Relaxed structures from a DFT study of O on Si's site at the intrinsic stacking fault on (111) in Si (Fd-3m)

They can include metastable forms, forms that only their symmetry keeps from distorting, and reference structures, such as a clean host or a free molecule. Many lattices were held, and may come from another functional. Learned potentials proposed many of the starting structures, and made any amorphous part.

A periodic cell with the fault and a point defect at one site (1 O and 191 Si atoms), relaxed in r2SCAN:
192
Lattice="11.54 -6.6626 0 0 13.3252 0 0 0 25.1684" pbc="T T T"
Si 0.022 0.003 0.008
Si 1.932 3.31 0.008
Si 9.667 -3.361 0.057
Si 5.809 -3.354 2.338
Si 3.897 -0.028 2.268
Si 7.732 -0.022 2.338
Si 5.816 3.313 2.326
Si 9.653 3.328 2.341
Si 3.868 6.633 2.34
Si 1.963 9.963 2.326
Si 9.705 -3.383 2.448
Si 0.04 0.001 2.375
Si 1.942 3.297 2.375
Si 7.717 6.642 2.353
Si 0.03 6.652 2.353
Si 1.98 -1.131 3.062
Si 5.806 -1.131 3.112
Si 9.656 -1.131 3.143
Si 3.893 2.183 3.063
Si 7.736 2.205 3.117
Si 1.945 5.527 3.137
Si 5.789 5.522 3.131
Si 9.65 5.547 3.137
Si 0.036 8.883 3.13
Si 3.883 8.855 3.117
Si 7.73 8.86 3.143
Si 0.108 2.159 3.343
Si 2.186 -0.93 5.383
Si 3.822 1.904 5.384
Si 5.835 -1.147 5.47
Si 9.648 -1.092 5.492
Si 7.733 2.224 5.467
Si 5.72 5.434 5.484
Si 1.93 5.517 5.493
Si 9.652 5.565 5.492
Si 3.865 8.849 5.467
Si 7.693 8.848 5.492
Si 0.079 8.987 5.484
O 2.698 0.664 5.637
Si 0.091 2.169 5.803
Si 3.912 -2.256 6.244
Si 5.834 1.073 6.244
Si 3.761 4.223 6.243
Si 0.147 11.288 6.243
Si 7.735 -2.244 6.266
Si 9.675 1.163 6.262
Si 7.712 4.437 6.261
Si 0.004 4.452 6.318
Si 5.755 7.697 6.263
Si 1.938 7.76 6.261
Si 9.611 7.765 6.318
Si 1.664 1.262 8.405
Si 3.807 -2.172 8.587
Si 7.666 -2.204 8.617
Si 5.708 1.123 8.587
Si 9.568 1.158 8.613
Si 3.796 4.425 8.595
Si 7.654 4.465 8.612
Si 11.53 4.496 8.595
Si 1.885 7.797 8.612
Si 5.705 7.793 8.613
Si 11.489 -2.143 8.657
Si 9.525 7.78 8.658
Si 3.673 0.102 9.228
Si 11.47 -6.62 9.406
Si 5.726 -3.294 9.391
Si 9.581 -3.309 9.418
Si 7.64 0.022 9.391
Si 11.485 0.065 9.425
Si 5.732 3.34 9.386
Si 1.853 3.373 9.406
Si 9.595 3.381 9.384
Si 3.794 6.659 9.384
Si 7.611 6.68 9.425
Si 1.898 10.025 9.386
Si 3.77 0.046 11.66
Si 11.507 -6.632 11.778
Si 5.736 -3.309 11.763
Si 9.583 -3.311 11.787
Si 7.659 0.02 11.763
Si 11.505 0.032 11.789
Si 1.881 3.346 11.778
Si 5.741 3.346 11.759
Si 9.593 3.36 11.761
Si 3.811 6.67 11.761
Si 7.649 6.679 11.789
Si 1.898 10.013 11.759
Si 3.813 -2.173 12.519
Si 5.712 1.117 12.519
Si 7.659 -2.2 12.563
Si 11.506 -2.195 12.571
Si 1.889 1.132 12.565
Si 9.578 1.14 12.565
Si 3.816 4.452 12.557
Si 7.663 4.455 12.564
Si 11.516 4.465 12.557
Si 1.898 7.794 12.564
Si 5.726 7.793 12.565
Si 9.578 7.791 12.572
Si 3.826 -2.195 14.906
Si 7.673 -2.208 14.935
Si 11.52 -2.207 14.943
Si 1.906 1.121 14.937
Si 5.738 1.116 14.906
Si 9.593 1.126 14.938
Si 3.827 4.452 14.931
Si 7.673 4.451 14.936
Si 11.522 4.455 14.931
Si 1.906 7.787 14.936
Si 5.745 7.787 14.937
Si 9.595 7.784 14.943
Si 11.523 -6.651 15.727
Si 5.746 -3.314 15.716
Si 9.597 -3.319 15.729
Si 3.829 0.011 15.727
Si 7.667 0.014 15.716
Si 11.521 0.016 15.728
Si 1.906 3.342 15.727
Si 5.75 3.334 15.715
Si 9.601 3.346 15.726
Si 3.827 6.671 15.726
Si 7.67 6.672 15.728
Si 1.912 10.011 15.714
Si 11.534 -6.658 18.082
Si 5.76 -3.326 18.074
Si 9.608 -3.326 18.083
Si 3.844 0.001 18.085
Si 7.684 0.006 18.074
Si 11.533 0.006 18.084
Si 1.916 3.334 18.082
Si 5.763 3.33 18.073
Si 9.613 3.339 18.081
Si 3.838 6.662 18.08
Si 7.684 6.666 18.084
Si 1.921 10.001 18.073
Si 7.685 -4.438 18.867
Si 11.533 -4.438 18.869
Si 1.92 -1.107 18.867
Si 5.771 -1.111 18.872
Si 9.609 -1.105 18.867
Si 3.842 2.223 18.867
Si 7.691 2.225 18.86
Si 11.538 2.229 18.867
Si 5.762 5.55 18.867
Si 1.916 5.553 18.87
Si 9.612 5.559 18.87
Si 3.842 8.883 18.86
Si 7.7 -4.447 21.227
Si 1.932 -1.114 21.223
Si 5.789 -1.122 21.232
Si 9.624 -1.114 21.227
Si 0.004 2.218 21.227
Si 3.854 2.215 21.224
Si 7.706 2.219 21.216
Si 1.927 5.544 21.229
Si 5.773 5.543 21.226
Si 9.625 5.553 21.229
Si 0.009 8.885 21.226
Si 3.854 8.872 21.216
Si 9.624 -5.553 22.022
Si 7.715 -2.234 22.034
Si 1.93 1.107 22.009
Si 5.787 1.106 21.997
Si 9.628 1.108 22.01
Si 0.005 4.435 22.021
Si 3.85 4.431 22.019
Si 7.704 4.438 22.008
Si 1.931 7.766 22.008
Si 5.778 7.764 22.01
Si 0.01 11.106 22.019
Si 3.859 11.092 21.996
Si 5.804 1.098 24.347
Si 3.874 11.081 24.347
Si 9.637 -5.561 24.384
Si 7.738 -2.246 24.402
Si 1.941 1.1 24.365
Si 9.641 1.103 24.368
Si 0.017 4.428 24.384
Si 3.857 4.421 24.379
Si 7.715 4.432 24.364
Si 1.942 7.759 24.364
Si 5.788 7.756 24.368
Si 0.023 11.105 24.379
Si 3.881 -0.02 25.1
Si 5.794 3.315 25.141
Si 1.949 9.981 25.141
Si 7.722 -0.014 25.152
Si 9.641 3.325 25.153
Si 3.864 6.645 25.153
Si 7.711 6.648 25.162
Si 0.021 6.653 25.162
Si 5.797 9.976 25.152

A periodic cell with the fault and a point defect at one site (1 O and 191 Si atoms), relaxed in r2SCAN:
192
Lattice="11.54 -6.6626 0 0 13.3252 0 0 0 25.1684" pbc="T T T"
Si 0.003 0.003 0.008
Si 9.665 -3.458 2.325
Si 5.75 -3.32 2.327
Si 3.708 0.02 2.326
Si 7.692 0 2.331
Si 1.871 3.202 2.326
Si 5.788 3.342 2.327
Si 9.702 3.439 2.327
Si -0.001 6.64 2.326
Si 3.846 6.663 2.331
Si 7.829 6.683 2.326
Si 1.837 10.1 2.326
Si 11.537 -4.745 3.141
Si 7.681 -4.435 3.115
Si 9.634 -1.184 3.105
Si 5.695 -1.089 3.105
Si 3.857 2.227 3.115
Si 7.747 2.274 3.105
Si 1.904 5.478 3.104
Si 5.843 5.574 3.105
Si 9.876 5.702 3.146
O 11.531 6.657 3.078
Si -0.001 8.87 3.115
Si 3.791 8.936 3.105
Si 1.659 12.364 3.142
Si 11.539 -4.477 5.482
Si 7.694 -4.443 5.471
Si 1.892 -1.093 5.483
Si 5.757 -1.105 5.459
Si 9.616 -1.123 5.459
Si 3.843 2.22 5.472
Si 7.702 2.227 5.459
Si 1.922 5.539 5.458
Si 5.78 5.558 5.459
Si 9.644 5.568 5.486
Si -0.001 8.885 5.472
Si 3.835 8.89 5.459
Si 3.833 -2.214 6.236
Si 7.685 -2.22 6.245
Si 5.773 1.116 6.246
Si 9.618 1.104 6.246
Si -0.001 4.427 6.236
Si 3.853 4.443 6.246
Si 7.703 4.448 6.238
Si 1.92 7.766 6.246
Si 5.765 7.778 6.246
Si 9.612 -5.55 6.289
Si 1.926 1.113 6.288
Si 11.539 4.437 6.289
Si 9.611 -5.549 8.633
Si 3.836 -2.215 8.598
Si 7.688 -2.219 8.602
Si 1.926 1.113 8.633
Si 5.773 1.113 8.602
Si 9.617 1.105 8.602
Si -0.001 4.431 8.597
Si 3.851 4.444 8.602
Si 7.702 4.447 8.599
Si 1.922 7.768 8.602
Si 5.765 7.776 8.602
Si -0.001 11.1 8.634
Si 5.763 -3.327 9.388
Si 9.612 -3.326 9.401
Si -0.001 0 9.412
Si 3.852 0.001 9.401
Si 7.693 0 9.395
Si 1.927 3.337 9.401
Si 5.776 3.335 9.389
Si 9.614 3.325 9.401
Si 0 6.655 9.388
Si 3.846 6.663 9.395
Si 7.686 6.664 9.401
Si 1.925 9.988 9.402
Si 5.768 -3.329 11.764
Si 9.616 -3.327 11.773
Si 0 0.001 11.781
Si 3.85 0.001 11.773
Si 7.694 0.001 11.767
Si 1.924 3.335 11.773
Si 5.772 3.333 11.764
Si 9.615 3.33 11.773
Si 0.001 6.661 11.764
Si 3.847 6.663 11.767
Si 7.69 6.663 11.773
Si 1.925 9.993 11.773
Si 9.613 -5.549 12.565
Si 3.847 -2.22 12.564
Si 7.69 -2.219 12.562
Si 1.926 1.113 12.565
Si 5.772 1.113 12.562
Si 9.617 1.108 12.562
Si 0 4.443 12.564
Si 3.849 4.444 12.562
Si 7.693 4.442 12.564
Si 1.923 7.771 12.562
Si 5.767 7.776 12.562
Si 0 11.102 12.565
Si 9.615 -5.549 14.938
Si 3.847 -2.219 14.936
Si 7.692 -2.218 14.935
Si 1.926 1.113 14.938
Si 5.773 1.114 14.935
Si 9.618 1.11 14.935
Si 0.001 4.443 14.936
Si 3.85 4.444 14.935
Si 7.695 4.444 14.936
Si 1.924 7.772 14.935
Si 5.769 7.777 14.935
Si 0.001 11.104 14.938
Si 5.769 -3.328 15.726
Si 9.616 -3.327 15.725
Si 0.001 0.002 15.723
Si 3.85 0.003 15.725
Si 7.694 0.002 15.727
Si 1.926 3.335 15.725
Si 5.773 3.335 15.725
Si 9.617 3.331 15.725
Si 0.001 6.663 15.726
Si 3.848 6.664 15.727
Si 7.691 6.665 15.725
Si 1.925 9.993 15.725
Si 5.769 -3.328 18.08
Si 9.615 -3.327 18.079
Si 0.001 0.002 18.077
Si 3.851 0.003 18.079
Si 7.694 0.002 18.083
Si 1.927 3.335 18.079
Si 5.773 3.335 18.079
Si 9.617 3.33 18.079
Si 0.001 6.662 18.08
Si 3.848 6.665 18.082
Si 7.691 6.666 18.079
Si 1.925 9.993 18.079
Si 7.691 -4.437 18.862
Si 1.927 -1.11 18.857
Si 5.772 -1.108 18.87
Si 9.618 -1.107 18.869
Si 0.001 2.226 18.857
Si 3.851 2.225 18.861
Si 7.694 2.223 18.869
Si 1.925 5.555 18.869
Si 5.77 5.554 18.869
Si 9.615 5.553 18.857
Si 0.001 8.883 18.862
Si 3.849 8.885 18.87
Si 7.693 -4.439 21.217
Si 1.925 -1.109 21.209
Si 5.772 -1.11 21.228
Si 9.618 -1.106 21.228
Si 0.001 2.223 21.209
Si 3.849 2.223 21.216
Si 7.692 2.222 21.228
Si 1.924 5.556 21.228
Si 5.769 5.553 21.228
Si 9.617 5.554 21.21
Si 0.001 8.885 21.217
Si 3.85 8.884 21.228
Si 9.619 -5.551 21.988
Si 3.845 -2.218 22.008
Si 7.697 -2.221 22.013
Si 1.923 1.112 21.987
Si 5.767 1.111 22.013
Si 9.619 1.117 22.013
Si 0.001 4.441 22.007
Si 3.845 4.441 22.013
Si 7.697 4.445 22.007
Si 1.923 7.779 22.013
Si 5.775 7.774 22.013
Si 0.001 11.109 21.989
Si 9.653 -5.572 24.338
Si 1.889 1.092 24.335
Si 0.001 11.148 24.338
Si 3.837 -2.214 24.365
Si 7.7 -2.225 24.373
Si 5.761 1.109 24.373
Si 9.619 1.121 24.373
Si 0 4.432 24.365
Si 3.84 4.437 24.373
Si 7.703 4.449 24.365
Si 1.922 7.783 24.373
Si 5.779 7.772 24.373
Si 9.623 -3.361 25.138
Si 5.764 -3.326 25.142
Si 3.817 0.012 25.138
Si 7.694 0.002 25.147
Si 1.918 3.301 25.138
Si 5.776 3.336 25.142
Si 9.642 3.354 25.139
Si 0 6.657 25.142
Si 3.847 6.664 25.147
Si 7.724 6.675 25.138
Si 1.899 10.016 25.138

A periodic cell with the fault and a point defect at one site (1 O and 191 Si atoms), relaxed in r2SCAN:
192
Lattice="11.54 -6.6626 0 0 13.3252 0 0 0 25.1684" pbc="T T T"
Si 0 0.034 0.006
Si 9.664 -3.455 2.314
Si 5.752 -3.322 2.321
Si 3.698 0.016 2.323
Si 7.688 -0.002 2.325
Si 1.877 3.207 2.314
Si 5.789 3.341 2.321
Si 9.7 3.428 2.324
Si 0 6.636 2.32
Si 3.853 6.662 2.325
Si 7.842 6.678 2.324
Si 1.84 10.091 2.324
Si 7.685 -4.438 3.108
Si 9.632 -1.184 3.098
Si 5.691 -1.091 3.099
Si 0.001 1.918 3.105
Si 3.856 2.225 3.108
Si 7.745 2.269 3.101
Si 1.909 5.479 3.097
Si 5.85 5.572 3.099
Si 0 8.862 3.111
Si 3.795 8.932 3.101
O -0.001 13.255 3.073
Si 9.886 5.682 3.152
Si 1.654 12.345 3.152
Si 5.759 -1.109 5.453
Si 9.618 -1.128 5.451
Si 0.001 2.171 5.455
Si 3.845 2.216 5.465
Si 7.704 2.221 5.455
Si 1.924 5.535 5.451
Si 5.782 5.554 5.453
Si 9.644 5.559 5.489
Si 0.001 8.88 5.468
Si 3.838 8.884 5.455
Si 7.697 8.879 5.465
Si 1.898 12.222 5.488
Si 7.688 -2.223 6.239
Si 5.774 1.111 6.24
Si 9.62 1.098 6.24
Si 0.001 4.415 6.22
Si 3.854 4.439 6.239
Si 7.703 4.441 6.236
Si 1.922 7.761 6.241
Si 5.768 7.774 6.241
Si 3.839 11.104 6.236
Si 1.928 1.108 6.279
Si 9.615 7.771 6.279
Si 0.001 11.093 6.289
Si 9.614 -5.551 8.625
Si 7.69 -2.221 8.596
Si 1.927 1.111 8.625
Si 5.774 1.111 8.597
Si 9.618 1.103 8.596
Si 0.001 4.425 8.585
Si 3.852 4.442 8.596
Si 7.703 4.444 8.596
Si 1.924 7.765 8.597
Si 5.767 7.774 8.597
Si 0.001 11.096 8.632
Si 3.839 11.106 8.596
Si 5.766 -3.33 9.385
Si 9.614 -3.328 9.394
Si 0.001 -0.002 9.405
Si 3.853 -0.001 9.395
Si 7.694 -0.002 9.389
Si 1.928 3.334 9.394
Si 5.776 3.333 9.385
Si 9.615 3.323 9.398
Si 0.001 6.651 9.379
Si 3.848 6.661 9.389
Si 7.689 6.662 9.395
Si 1.928 9.985 9.398
Si 5.769 -3.33 11.759
Si 9.617 -3.327 11.766
Si 0.001 0.001 11.774
Si 3.85 0 11.766
Si 7.694 0.001 11.762
Si 1.925 3.335 11.766
Si 5.772 3.333 11.76
Si 9.615 3.329 11.768
Si 0.001 6.66 11.756
Si 3.848 6.663 11.762
Si 7.692 6.663 11.766
Si 1.926 9.992 11.769
Si 9.615 -5.549 12.559
Si 3.848 -2.22 12.558
Si 7.691 -2.219 12.556
Si 1.926 1.113 12.558
Si 5.772 1.113 12.556
Si 9.618 1.108 12.556
Si 0.001 4.444 12.558
Si 3.849 4.444 12.556
Si 7.693 4.443 12.558
Si 1.923 7.77 12.556
Si 5.768 7.776 12.556
Si 0 11.102 12.559
Si 9.615 -5.547 14.931
Si 3.846 -2.217 14.93
Si 7.691 -2.216 14.929
Si 1.925 1.115 14.931
Si 5.772 1.116 14.929
Si 9.617 1.111 14.929
Si 0 4.445 14.931
Si 3.849 4.446 14.929
Si 7.694 4.446 14.93
Si 1.922 7.773 14.929
Si 5.768 7.778 14.929
Si 0 11.105 14.932
Si 5.768 -3.326 15.719
Si 9.615 -3.325 15.718
Si 0 0.004 15.717
Si 3.849 0.005 15.719
Si 7.693 0.004 15.721
Si 1.925 3.337 15.718
Si 5.772 3.336 15.719
Si 9.616 3.332 15.719
Si 0 6.665 15.722
Si 3.847 6.666 15.721
Si 7.691 6.667 15.719
Si 1.924 9.995 15.719
Si 5.766 -3.325 18.073
Si 9.613 -3.324 18.072
Si -0.001 0.004 18.07
Si 3.848 0.005 18.073
Si 7.692 0.005 18.076
Si 1.924 3.338 18.072
Si 5.772 3.338 18.073
Si 9.615 3.332 18.073
Si -0.001 6.666 18.076
Si 3.846 6.667 18.077
Si 7.69 6.668 18.073
Si 1.923 9.995 18.073
Si -0.001 2.228 18.849
Si 7.689 -4.435 18.854
Si 1.924 -1.108 18.851
Si 5.769 -1.106 18.863
Si 9.615 -1.105 18.864
Si 3.85 2.228 18.854
Si 7.692 2.225 18.864
Si 1.923 5.558 18.864
Si 5.769 5.557 18.863
Si 9.614 5.555 18.852
Si -0.001 8.887 18.861
Si 3.846 8.887 18.864
Si 7.69 -4.434 21.209
Si 11.539 -4.436 21.201
Si 1.922 -1.105 21.205
Si 5.769 -1.106 21.221
Si 9.616 -1.103 21.222
Si 3.848 2.228 21.208
Si 7.69 2.225 21.223
Si 11.539 2.229 21.217
Si 1.922 5.56 21.222
Si 5.769 5.557 21.222
Si 9.616 5.557 21.205
Si 3.847 8.888 21.223
Si 9.615 -5.546 21.978
Si 3.842 -2.214 22.002
Si 7.694 -2.217 22.006
Si 1.923 1.116 21.977
Si 5.764 1.115 22.008
Si 9.617 1.12 22.008
Si -0.001 4.444 21.999
Si 3.844 4.446 22.006
Si 7.696 4.448 22.002
Si 11.539 4.454 21.994
Si 1.921 7.783 22.008
Si 5.774 7.778 22.008
Si 9.647 -5.561 24.325
Si 1.891 1.101 24.324
Si -0.001 11.166 24.348
Si 3.835 -2.211 24.36
Si 7.696 -2.218 24.365
Si 5.758 1.113 24.368
Si 9.618 1.125 24.368
Si -0.001 4.436 24.356
Si 3.842 4.445 24.365
Si 7.703 4.452 24.36
Si 1.92 7.788 24.368
Si 5.78 7.776 24.368
Si 9.618 -3.353 25.127
Si 5.763 -3.322 25.137
Si 3.813 0.015 25.134
Si 7.691 0.007 25.141
Si 1.921 3.309 25.127
Si 5.776 3.34 25.137
Si 9.642 3.358 25.135
Si -0.001 6.66 25.136
Si 3.847 6.67 25.141
Si 7.725 6.677 25.135
Si 1.897 10.021 25.135

A periodic cell with the fault and a point defect at one site (1 O and 191 Si atoms), relaxed in r2SCAN:
192
Lattice="11.54 -6.6626 0 0 13.3252 0 0 0 25.1684" pbc="T T T"
Si 9.648 -3.369 0.014
Si 1.93 3.298 -0.001
Si 9.649 3.343 -0.001
Si 7.742 6.655 0.014
Si 0.258 -0.148 0.128
O 0.745 -0.426 1.72
Si 5.734 -3.311 2.332
Si 3.879 0.02 2.291
Si 11.521 0.009 2.335
Si 7.71 0.053 2.335
Si 5.753 3.344 2.335
Si 3.807 6.623 2.335
Si 1.921 9.957 2.291
Si 9.57 -3.322 2.362
Si 1.801 3.203 2.355
Si 9.666 3.502 2.354
Si 7.662 6.699 2.362
Si 1.869 -1.078 2.798
Si 7.635 -4.408 3.13
Si 5.776 -1.082 3.112
Si 9.601 -1.091 3.133
Si 3.813 2.223 3.108
Si 11.521 2.249 3.108
Si 7.72 2.307 3.117
Si 1.862 5.487 3.117
Si 5.745 5.556 3.132
Si 3.822 8.863 3.112
Si 11.351 -4.583 3.18
Si 9.646 5.788 3.179
Si 1.794 -1.035 5.256
Si 7.653 -4.418 5.486
Si 11.474 -4.425 5.501
Si 5.727 -1.085 5.46
Si 9.574 -1.082 5.482
Si 3.809 2.233 5.463
Si 11.51 2.248 5.463
Si 7.668 2.256 5.47
Si 1.881 5.558 5.471
Si 5.725 5.576 5.481
Si 9.57 5.601 5.501
Si 3.803 8.909 5.46
Si 3.739 -2.159 6.143
Si 1.873 1.121 6.222
Si 5.739 1.135 6.247
Si 11.506 4.481 6.222
Si 1.887 7.789 6.247
Si 9.565 -5.522 6.314
Si 7.647 -2.196 6.262
Si 11.492 -2.194 6.265
Si 9.587 1.142 6.258
Si 3.806 4.453 6.258
Si 7.647 4.471 6.265
Si 5.725 7.802 6.261
Si 3.786 -2.185 8.534
Si 7.659 -2.2 8.613
Si 11.507 -2.206 8.619
Si 1.892 1.116 8.586
Si 5.743 1.129 8.603
Si 9.591 1.131 8.611
Si 3.817 4.455 8.611
Si 7.664 4.464 8.619
Si 11.52 4.467 8.586
Si 1.894 7.788 8.604
Si 5.736 7.793 8.613
Si 9.578 -5.529 8.651
Si 11.514 -6.647 9.4
Si 5.716 -3.299 9.365
Si 9.582 -3.307 9.417
Si 3.816 0.014 9.382
Si 7.666 0.021 9.4
Si 11.514 0.018 9.402
Si 1.894 3.337 9.39
Si 5.742 3.346 9.402
Si 9.598 3.355 9.39
Si 3.816 6.677 9.399
Si 7.656 6.681 9.417
Si 1.896 10.015 9.382
Si 11.527 -6.653 11.773
Si 5.744 -3.315 11.75
Si 9.599 -3.317 11.785
Si 3.832 0.006 11.761
Si 7.68 0.013 11.773
Si 11.526 0.01 11.775
Si 1.907 3.335 11.767
Si 5.756 3.34 11.775
Si 9.606 3.346 11.767
Si 3.83 6.67 11.773
Si 7.673 6.674 11.785
Si 1.912 10.006 11.761
Si 9.603 -5.543 12.569
Si 3.833 -2.212 12.567
Si 7.67 -2.211 12.563
Si 11.528 -2.213 12.569
Si 1.913 1.116 12.563
Si 5.754 1.117 12.562
Si 9.604 1.124 12.565
Si 3.83 4.448 12.565
Si 7.682 4.45 12.569
Si 11.531 4.451 12.564
Si 1.91 7.785 12.562
Si 5.751 7.79 12.563
Si 9.617 -5.551 14.943
Si 3.855 -2.224 14.944
Si 7.692 -2.221 14.939
Si 1.926 1.109 14.937
Si 5.771 1.112 14.937
Si 9.618 1.114 14.939
Si 0.001 4.441 14.943
Si 3.846 4.442 14.939
Si 7.696 4.444 14.943
Si 1.924 7.774 14.936
Si 5.771 7.777 14.939
Si 0.005 11.105 14.937
Si 5.781 -3.335 15.745
Si 9.617 -3.331 15.734
Si 0.003 0 15.729
Si 3.852 -0.001 15.728
Si 7.697 0.001 15.728
Si 1.925 3.327 15.732
Si 5.773 3.332 15.728
Si 9.623 3.335 15.732
Si 0.003 6.663 15.728
Si 3.849 6.663 15.728
Si 7.695 6.665 15.734
Si 1.929 9.993 15.728
Si 5.802 -3.348 18.107
Si 9.63 -3.338 18.093
Si 0.013 -0.006 18.085
Si 3.866 -0.01 18.083
Si 7.71 -0.005 18.084
Si 1.935 3.317 18.088
Si 5.786 3.327 18.083
Si 9.636 3.33 18.088
Si 0.014 6.653 18.083
Si 3.86 6.653 18.084
Si 7.707 6.657 18.093
Si 1.943 9.985 18.082
Si 7.731 -4.462 18.916
Si 1.941 -1.119 18.861
Si 5.791 -1.121 18.871
Si 9.632 -1.116 18.877
Si 0.011 2.21 18.881
Si 3.866 2.212 18.866
Si 7.714 2.218 18.865
Si 1.938 5.538 18.865
Si 5.783 5.544 18.877
Si 9.633 5.551 18.881
Si 0.019 8.874 18.866
Si 3.868 8.873 18.871
Si 1.951 -1.126 21.214
Si 5.803 -1.129 21.226
Si 9.64 -1.119 21.236
Si 0.022 2.202 21.242
Si 3.881 2.205 21.22
Si 7.727 2.217 21.22
Si 1.944 5.526 21.22
Si 5.79 5.538 21.236
Si 9.645 5.544 21.242
Si 0.032 8.863 21.22
Si 3.88 8.866 21.226
Si 7.762 -4.48 21.293
Si 3.874 -2.236 22.001
Si 7.724 -2.24 22.026
Si 1.955 1.094 21.991
Si 5.812 1.098 21.996
Si 9.646 1.107 22.02
Si 0.02 4.425 22.02
Si 3.865 4.42 22.02
Si 7.718 4.434 22.02
Si 1.956 7.745 21.996
Si 5.804 7.758 22.026
Si 0.03 11.087 21.992
Si 9.7 -5.599 22.134
Si 1.997 1.098 24.339
Si 5.84 1.1 24.345
Si 1.967 7.718 24.344
Si 0.048 11.048 24.34
Si 7.73 -2.25 24.38
Si 3.873 -2.236 24.353
Si 9.655 1.113 24.38
Si 0.016 4.418 24.377
Si 3.864 4.407 24.38
Si 7.722 4.44 24.377
Si 5.814 7.755 24.381
Si 9.773 -5.642 24.55
Si 5.79 -3.343 25.149
Si 3.924 0 25.111
Si 5.801 3.316 25.149
Si 0.029 6.644 25.149
Si 1.962 9.928 25.111
Si 7.744 -0.016 25.152
Si 3.886 6.627 25.152
